Relaxed crystal structures

FeNi2Bi (I4/mmm), relaxed in r2SCAN+rVV10:
{"group": "I4/mmm", "cell": {"a": 3.076, "c": 27.302}, "sites": [["Fe", "4e", 0, 0, 0.1841], ["Ni", "4e", 0, 0, 0.2731], ["Ni", "4e", 0, 0, 0.3638], ["Bi", "4e", 0, 0, 0.0732]]}

FeNi2Bi (Pmma), relaxed in r2SCAN+rVV10:
{"group": "Pmma", "cell": {"a": 3.463, "b": 3.452, "c": 112.628}, "sites": [["Fe", "2e", 0.25, 0, 0.008], ["Ni", "2f", 0.75, 0.5, 0.0081], ["Fe", "2e", 0.75, 0, 0.0242], ["Ni", "2f", 0.25, 0.5, 0.0242], ["Fe", "2e", 0.25, 0, 0.0404], ["Ni", "2f", 0.75, 0.5, 0.0404], ["Fe", "2e", 0.75, 0, 0.0565], ["Ni", "2f", 0.25, 0.5, 0.0565], ["Fe", "2e", 0.25, 0, 0.0725], ["Ni", "2f", 0.75, 0.5, 0.0727], ["Fe", "2e", 0.75, 0, 0.0888], ["Ni", "2f", 0.25, 0.5, 0.0889], ["Ni", "2e", 0.25, 0, 0.1046], ["Ni", "2f", 0.75, 0.5, 0.1046], ["Fe", "2e", 0.75, 0, 0.1203], ["Ni", "2f", 0.25, 0.5, 0.1204], ["Ni", "2e", 0.25, 0, 0.1361], ["Ni", "2f", 0.75, 0.5, 0.1361], ["Fe", "2e", 0.75, 0, 0.1519], ["Ni", "2f", 0.25, 0.5, 0.1519], ["Ni", "2e", 0.25, 0, 0.1676], ["Ni", "2f", 0.75, 0.5, 0.1676], ["Fe", "2e", 0.75, 0, 0.1834], ["Ni", "2f", 0.25, 0.5, 0.1834], ["Ni", "2e", 0.25, 0, 0.1991], ["Ni", "2f", 0.75, 0.5, 0.1991], ["Fe", "2e", 0.75, 0, 0.2151], ["Ni", "2f", 0.25, 0.5, 0.2148], ["Ni", "2e", 0.25, 0, 0.2303], ["Ni", "2f", 0.75, 0.5, 0.2303], ["Bi", "2f", 0.25, 0.5, 0.2484], ["Bi", "2e", 0.25, 0, 0.2778], ["Bi", "2e", 0.75, 0, 0.3021], ["Bi", "2f", 0.75, 0.5, 0.3296], ["Bi", "2f", 0.25, 0.5, 0.3548], ["Bi", "2e", 0.25, 0, 0.382], ["Bi", "2e", 0.75, 0, 0.4076], ["Bi", "2f", 0.75, 0.5, 0.4345], ["Bi", "2f", 0.25, 0.5, 0.4603], ["Bi", "2e", 0.25, 0, 0.4871]]}

FeNi2Bi (P-1), relaxed in r2SCAN+rVV10:
{"group": "P-1", "cell": {"a": 4.973, "b": 4.336, "c": 62.048, "alpha": 89.31, "beta": 87.68, "gamma": 90.04}, "sites": [["Fe", "1a", 0, 0, 0], ["Fe", "1d", 0.5, 0, 0], ["Ni", "2i", 0.2501, 0.5001, 0], ["Fe", "2i", 0.9832, 0.3297, 0.033], ["Fe", "2i", 0.4831, 0.3305, 0.0331], ["Ni", "2i", 0.233, 0.8298, 0.0329], ["Ni", "2i", 0.7334, 0.8297, 0.0329], ["Fe", "2i", 0.9664, 0.652, 0.0659], ["Fe", "2i", 0.4664, 0.6525, 0.0657], ["Ni", "2i", 0.2167, 0.1533, 0.0659], ["Ni", "2i", 0.716, 0.1535, 0.0659], ["Fe", "2i", 0.9498, 0.979, 0.0983], ["Fe", "2i", 0.4496, 0.9874, 0.0988], ["Ni", "2i", 0.2014, 0.4815, 0.0991], ["Ni", "2i", 0.6974, 0.4817, 0.0991], ["Fe", "2i", 0.9325, 0.3159, 0.1317], ["Ni", "2i", 0.433, 0.3116, 0.1313], ["Ni", "2i", 0.183, 0.8123, 0.1315], ["Ni", "2i", 0.6827, 0.8128, 0.1315], ["Ni", "2i", 0.9166, 0.6371, 0.1642], ["Fe", "2i", 0.4165, 0.638, 0.1641], ["Ni", "2i", 0.1665, 0.1376, 0.1637], ["Ni", "2i", 0.6651, 0.139, 0.164], ["Fe", "2i", 0.9005, 0.9665, 0.1963], ["Ni", "2i", 0.3991, 0.9646, 0.1963], ["Ni", "2i", 0.1518, 0.4636, 0.1962], ["Ni", "2i", 0.6483, 0.4673, 0.1965], ["Ni", "2i", 0.8841, 0.2937, 0.2289], ["Ni", "2i", 0.3847, 0.2936, 0.2289], ["Ni", "2i", 0.1329, 0.7876, 0.2277], ["Ni", "2i", 0.6291, 0.7965, 0.228], ["Bi", "2i", 0.1153, 0.0592, 0.2649], ["Bi", "2i", 0.6191, 0.5088, 0.2652], ["Bi", "2i", 0.1263, 0.5315, 0.3188], ["Bi", "2i", 0.5485, 0.0315, 0.3186], ["Bi", "2i", 0.0265, 0.523, 0.3686], ["Bi", "2i", 0.6, 0.0232, 0.3686], ["Bi", "2i", 0.0779, 0.5138, 0.4224], ["Bi", "2i", 0.4971, 0.0133, 0.4222], ["Bi", "2i", 0.9742, 0.5044, 0.4737], ["Bi", "2i", 0.5514, 0.0048, 0.4737]]}

FeNi2Bi (Pmna), relaxed in r2SCAN+rVV10:
{"group": "Pmna", "cell": {"a": 4.904, "b": 57.287, "c": 4.944}, "sites": [["Fe", "2a", 0, 0, 0], ["Fe", "2b", 0.5, 0, 0], ["Ni", "4g", 0.25, 0.0313, 0.25], ["Ni", "4g", 0.25, 0.9687, 0.25], ["Fe", "4h", 0, 0.0625, 0], ["Fe", "4h", 0, 0.0625, 0.5], ["Ni", "4g", 0.25, 0.0941, 0.25], ["Ni", "4g", 0.25, 0.9059, 0.25], ["Fe", "4h", 0, 0.1245, -0.0001], ["Ni", "4h", 0, 0.1248, 0.5], ["Ni", "4g", 0.25, 0.1553, 0.25], ["Ni", "4g", 0.25, 0.8447, 0.25], ["Fe", "4h", 0, 0.1864, 0.0003], ["Ni", "4h", 0, 0.186, 0.4997], ["Ni", "4g", 0.25, 0.2163, 0.25], ["Ni", "4g", 0.25, 0.7838, 0.25], ["Bi", "4h", 0, 0.2515, 0.5027], ["Bi", "4h", 0, 0.3064, 0.054], ["Bi", "4h", 0, 0.3594, 0.9469], ["Bi", "4h", 0, 0.4174, 0.0558], ["Bi", "4h", 0, 0.4715, 0.9452]]}

FeNi2Bi (Fm-3m), relaxed in r2SCAN+rVV10:
{"group": "Fm-3m", "cell": {"a": 6.109}, "sites": [["Bi", "4a", 0, 0, 0], ["Fe", "4b", 0.5, 0.5, 0.5], ["Ni", "8c", 0.25, 0.25, 0.25]]}

FeNi2Bi (C2/m), relaxed in r2SCAN+rVV10:
{"group": "C2/m", "cell": {"a": 157.302, "b": 3.447, "c": 5.015, "beta": 89.36}, "sites": [["Fe", "4i", 0.254, 0.5, 0.1249], ["Ni", "4i", 0.254, 0.5, 0.6252], ["Fe", "4i", 0.2621, 0, 0.3758], ["Ni", "4i", 0.2621, 0, 0.8756], ["Fe", "4i", 0.2702, 0.5, 0.626], ["Ni", "4i", 0.2701, 0.5, 0.1262], ["Fe", "4i", 0.2781, 0, 0.8748], ["Ni", "4i", 0.2782, 0, 0.3754], ["Fe", "4i", 0.286, 0.5, 0.1217], ["Ni", "4i", 0.2864, 0.5, 0.6233], ["Fe", "4i", 0.2942, 0, 0.3769], ["Ni", "4i", 0.2943, 0, 0.8726], ["Ni", "4i", 0.3022, 0.5, 0.6208], ["Ni", "4i", 0.3022, 0.5, 0.1236], ["Fe", "4i", 0.31, 0, 0.8706], ["Ni", "4i", 0.3101, 0, 0.3697], ["Ni", "4i", 0.318, 0.5, 0.1172], ["Ni", "4i", 0.318, 0.5, 0.6173], ["Fe", "4i", 0.3259, 0, 0.3647], ["Ni", "4i", 0.3259, 0, 0.8647], ["Ni", "4i", 0.3338, 0.5, 0.6118], ["Ni", "4i", 0.3338, 0.5, 0.1116], ["Fe", "4i", 0.3417, 0, 0.8587], ["Ni", "4i", 0.3417, 0, 0.359], ["Ni", "4i", 0.3495, 0.5, 0.1072], ["Ni", "4i", 0.3496, 0.5, 0.6051], ["Fe", "4i", 0.3577, 0, 0.3548], ["Ni", "4i", 0.3572, 0, 0.854], ["Ni", "4i", 0.3653, 0.5, 0.5951], ["Ni", "4i", 0.365, 0.5, 0.1081], ["Bi", "4i", 0.3751, 0, 0.8554], ["Bi", "4i", 0.3822, 0.5, 0.3568], ["Bi", "4i", 0.3972, 0.5, 0.8127], ["Bi", "4i", 0.4099, 0.5, 0.3434], ["Bi", "4i", 0.4242, 0.5, 0.7671], ["Bi", "4i", 0.4375, 0.5, 0.3214], ["Bi", "4i", 0.4517, 0.5, 0.7354], ["Bi", "4i", 0.4653, 0.5, 0.3017], ["Bi", "4i", 0.4793, 0.5, 0.7187], ["Bi", "4i", 0.4931, 0.5, 0.2907]]}

FeNi2Bi (Amm2), relaxed in r2SCAN+rVV10:
{"group": "Amm2", "cell": {"a": 3.504, "b": 3.485, "c": 65.147}, "sites": [["Fe", "2a", 0, 0, 0], ["Fe", "2a", 0, 0, 0.0545], ["Fe", "2a", 0, 0, 0.1092], ["Fe", "2a", 0, 0, 0.1637], ["Fe", "2b", 0.5, 0, 0.5545], ["Fe", "2b", 0.5, 0, 0.6092], ["Ni", "2a", 0, 0, 0.4736], ["Ni", "2a", 0, 0, 0.5269], ["Ni", "2a", 0, 0, 0.5818], ["Ni", "2a", 0, 0, 0.6368], ["Ni", "2a", 0, 0, 0.6901], ["Ni", "2b", 0.5, 0, 0.0269], ["Ni", "2b", 0.5, 0, 0.0819], ["Ni", "2b", 0.5, 0, 0.1368], ["Ni", "2b", 0.5, 0, 0.19], ["Ni", "2b", 0.5, 0, 0.5], ["Ni", "2b", 0.5, 0, 0.6637], ["Ni", "2b", 0.5, 0, 0.9737], ["Bi", "2a", 0, 0, 0.2673], ["Bi", "2a", 0, 0, 0.8082], ["Bi", "2a", 0, 0, 0.8963], ["Bi", "2b", 0.5, 0, 0.4427], ["Bi", "2b", 0.5, 0, 0.7211], ["Bi", "2b", 0.5, 0, 0.8557]]}
